Relaxed structures: Pnnm RuSb2(010) on Fm-3m BaO(100)

4 cells of RuSb2(010) on 5 of BaO(100), with [10-2] along [01-3]; the film is strained by +3.5% and −3.7% in the plane and −0.5% along its normal. The learned potential PET-MAD placed the film on the substrate, for up to three pairs of terminations. DFT then relaxed up to 6 Å on each side of the interface, with the rest of the substrate held and the rest of the film rigid, and the same atoms of each slab alone.

The interface (35 Ba, 35 O, 28 Ru and 56 Sb atoms), relaxed in r2SCAN+rVV10:
154
Lattice="3.9007 7.8013 0 -7.8013 3.9007 0 0 0 56" pbc="T T F"
Ba -3.901 3.9 7.063
Ba 0 3.9 7.063
Ba -3.901 7.8 7.063
Ba -0.001 7.8 7.063
Ba 3.9 7.8 7.063
O -1.955 1.942 7.201
O -5.856 5.843 7.201
O -1.955 5.843 7.201
O 1.946 5.843 7.201
O -1.955 9.743 7.201
O -0.007 0.004 9.735
O -3.908 3.905 9.735
O -0.007 3.905 9.735
O -3.908 7.806 9.735
O -0.007 7.806 9.735
Ba -1.947 1.954 9.793
Ba -5.848 5.855 9.793
Ba -1.947 5.855 9.793
Ba 1.953 5.855 9.793
Ba -1.947 9.755 9.793
Ba 0 0 12.573
O -1.95 1.95 12.573
Ba -3.901 3.901 12.573
Ba 0 3.901 12.573
O -5.851 5.851 12.573
O -1.95 5.851 12.573
O 1.95 5.851 12.573
Ba -3.901 7.801 12.573
Ba 0 7.801 12.573
O -1.95 9.752 12.573
O 0 0 15.331
Ba -1.95 1.95 15.331
O -3.901 3.901 15.331
O 0 3.901 15.331
Ba -5.851 5.851 15.331
Ba -1.95 5.851 15.331
Ba 1.95 5.851 15.331
O -3.901 7.801 15.331
O 0 7.801 15.331
Ba -1.95 9.752 15.331
Ba 0 0 18.089
O -1.95 1.95 18.089
Ba -3.901 3.901 18.089
Ba 0 3.901 18.089
O -5.851 5.851 18.089
O -1.95 5.851 18.089
O 1.95 5.851 18.089
Ba -3.901 7.801 18.089
Ba 0 7.801 18.089
O -1.95 9.752 18.089
Ba -1.946 1.953 20.879
O -3.899 3.916 20.915
O 0.003 3.9 20.934
Ba -5.861 5.863 20.87
Ba -1.932 5.851 20.869
Ba 1.94 5.861 20.88
O -3.899 7.808 20.9
O 0.006 7.809 20.931
Ba -1.936 9.756 20.861
O -3.897 11.698 20.917
O -1.949 1.944 23.422
O -1.929 5.85 23.417
O -5.859 5.856 23.448
O 1.917 5.851 23.444
O -1.921 9.757 23.427
Ba -7.777 3.888 23.637
Ba -3.906 3.929 23.618
Ba -3.894 7.819 23.585
Ba -0.01 3.9 23.693
Ba 0.005 7.819 23.677
Sb -4.42 9.435 26.944
Sb -2.433 3.575 26.977
Sb -3.438 6.501 26.974
Sb 2.397 8.441 26.956
Ru -4.673 4.462 28.094
Ru 1.155 6.403 28.095
Ru -5.666 7.389 28.092
Ru 0.193 9.343 28.092
Sb -7.105 5.275 28.833
Sb -1.26 7.232 28.838
Sb -2.24 10.154 28.827
Sb -0.28 4.301 28.851
Sb -2.681 1.882 30.358
Sb -3.655 4.808 30.36
Sb 2.194 6.758 30.354
Sb -4.631 7.736 30.353
Ru -0.348 1.035 31.27
Ru -1.323 3.959 31.276
Ru -2.299 6.887 31.271
Ru -3.272 9.814 31.268
Sb 1.017 3.114 32.206
Sb -5.809 4.09 32.206
Sb 0.042 6.04 32.206
Sb -0.933 8.965 32.206
Sb -2.399 3.608 33.665
Sb -3.374 6.533 33.665
Sb 2.477 8.484 33.665
Sb -4.349 9.459 33.665
Ru -4.745 4.45 34.599
Ru 1.106 6.4 34.599
Ru -5.721 7.375 34.599
Ru 0.131 9.326 34.599
Sb -0.267 4.322 35.538
Sb -7.093 5.298 35.538
Sb -1.242 7.248 35.538
Sb -2.217 10.173 35.538
Sb -2.705 1.886 36.994
Sb -3.68 4.812 36.994
Sb 2.171 6.762 36.994
Sb -4.655 7.737 36.994
Ru -0.356 1.037 37.93
Ru -1.331 3.963 37.93
Ru -2.307 6.888 37.93
Ru -3.282 9.814 37.93
Sb 1.017 3.114 38.867
Sb -5.809 4.09 38.867
Sb 0.042 6.04 38.867
Sb -0.933 8.965 38.867
Sb -2.399 3.608 40.325
Sb -3.374 6.533 40.325
Sb 2.477 8.484 40.325
Sb -4.349 9.459 40.325
Ru -4.745 4.45 41.26
Ru 1.106 6.4 41.26
Ru -5.721 7.375 41.26
Ru 0.131 9.326 41.26
Sb -0.267 4.322 42.198
Sb -7.093 5.298 42.198
Sb -1.242 7.248 42.198
Sb -2.217 10.173 42.198
Sb -2.705 1.886 43.655
Sb -3.68 4.812 43.655
Sb 2.171 6.762 43.655
Sb -4.655 7.737 43.655
Ru -0.37 1.038 44.592
Ru -1.345 3.964 44.592
Ru -2.32 6.889 44.592
Ru -3.295 9.815 44.592
Sb 0.999 3.124 45.482
Sb -5.827 4.099 45.482
Sb 0.024 6.049 45.482
Sb -0.951 8.975 45.482
Sb -2.419 3.604 47.028
Sb -3.394 6.529 47.028
Sb 2.457 8.48 47.028
Sb -4.369 9.455 47.028
Ru -4.836 4.423 47.782
Ru 1.015 6.373 47.782
Ru -5.811 7.348 47.782
Ru 0.04 9.299 47.782
Sb -0.233 4.33 48.907
Sb -7.059 5.305 48.907
Sb -1.208 7.255 48.907
Sb -2.183 10.181 48.907

The strained slab of Pnnm RuSb2(010) alone (28 Ru and 56 Sb atoms), relaxed in r2SCAN+rVV10:
84
Lattice="3.9007 7.8013 0 -7.8013 3.9007 0 0 0 35.84" pbc="T T F"
Sb -2.489 3.575 6.94
Sb -3.465 6.501 6.942
Sb 2.386 8.451 6.942
Sb -4.44 9.426 6.94
Ru -4.711 4.46 8.085
Ru 1.14 6.41 8.085
Ru -5.687 7.386 8.085
Ru 0.164 9.336 8.085
Sb 0.658 1.374 8.824
Sb -0.318 4.299 8.824
Sb -1.292 7.225 8.824
Sb -2.268 10.15 8.824
Sb -2.707 1.878 10.342
Sb -3.682 4.803 10.342
Sb 2.169 6.754 10.342
Sb -4.657 7.729 10.342
Ru -0.375 1.03 11.258
Ru -1.351 3.956 11.258
Ru -2.326 6.881 11.258
Ru -3.301 9.807 11.257
Sb 0.99 3.108 12.193
Sb -5.837 4.084 12.193
Sb 0.014 6.034 12.193
Sb -0.961 8.96 12.193
Sb -2.426 3.602 13.652
Sb -3.402 6.527 13.652
Sb 2.449 8.478 13.652
Sb -4.377 9.453 13.652
Ru -4.773 4.444 14.586
Ru 1.078 6.394 14.586
Ru -5.748 7.37 14.586
Ru 0.103 9.32 14.586
Sb 0.68 1.391 15.524
Sb -0.295 4.316 15.524
Sb -1.27 7.242 15.524
Sb -2.245 10.168 15.524
Sb -2.732 1.88 16.981
Sb -3.708 4.806 16.981
Sb 2.143 6.756 16.981
Sb -4.683 7.731 16.981
Ru -0.384 1.031 17.917
Ru -1.359 3.957 17.917
Ru -2.334 6.882 17.917
Ru -3.31 9.808 17.917
Sb 0.99 3.108 18.853
Sb -5.837 4.084 18.853
Sb 0.014 6.034 18.853
Sb -0.961 8.96 18.853
Sb -2.426 3.602 20.312
Sb -3.402 6.527 20.312
Sb 2.449 8.478 20.312
Sb -4.377 9.453 20.312
Ru -4.773 4.444 21.246
Ru 1.078 6.394 21.246
Ru -5.748 7.37 21.246
Ru 0.103 9.32 21.246
Sb 0.68 1.391 22.184
Sb -0.295 4.316 22.184
Sb -1.27 7.242 22.184
Sb -2.245 10.168 22.184
Sb -2.732 1.88 23.641
Sb -3.708 4.806 23.641
Sb 2.143 6.756 23.641
Sb -4.683 7.731 23.641
Ru -0.397 1.032 24.578
Ru -1.373 3.958 24.578
Ru -2.348 6.883 24.578
Ru -3.323 9.809 24.578
Sb 0.971 3.118 25.469
Sb -5.855 4.093 25.469
Sb -0.004 6.043 25.469
Sb -0.979 8.969 25.469
Sb -2.446 3.598 27.015
Sb -3.422 6.523 27.015
Sb 2.429 8.474 27.015
Sb -4.397 9.449 27.015
Ru -4.863 4.417 27.769
Ru 0.988 6.367 27.769
Ru -5.838 7.343 27.769
Ru 0.013 9.293 27.769
Sb -0.26 4.324 28.893
Sb -7.087 5.299 28.893
Sb -1.235 7.25 28.893
Sb -2.211 10.175 28.893
